Relaxed crystal structures

Hf6CN2 (C2/m), relaxed in r2SCAN:
{"group": "C2/m", "cell": {"a": 5.67, "b": 9.569, "c": 5.67, "beta": 112.16}, "sites": [["Hf", "4i", 0.2327, 0, 0.2568], ["Hf", "8j", 0.2602, 0.3322, 0.2394], ["N", "4g", 0, 0.1662, 0], ["C", "2c", 0, 0, 0.5]]}

Hf6CN2 (P-31m), relaxed in PBEsol:
{"group": "P-31m", "cell": {"a": 5.566, "c": 5.185}, "sites": [["Hf", "6k", 0.3347, 0, 0.2441], ["C", "1a", 0, 0, 0], ["N", "2c", "1/3", "2/3", 0]]}

Th2CN (P4/mmm), no spin, relaxed in r2SCAN:
{"group": "P4/mmm", "cell": {"a": 3.735, "c": 5.273}, "sites": [["Th", "1a", 0, 0, 0], ["Th", "1d", 0.5, 0.5, 0.5], ["C", "1b", 0, 0, 0.5], ["N", "1c", 0.5, 0.5, 0]]}

CeThCN (R3m), relaxed in r2SCAN:
{"group": "R3m", "cell": {"a": 3.711, "c": 18.037}, "sites": [["Ce", "3a", 0, 0, 0], ["Th", "3a", 0, 0, 0.4988], ["C", "3a", 0, 0, 0.2495], ["N", "3a", 0, 0, 0.7519]]}
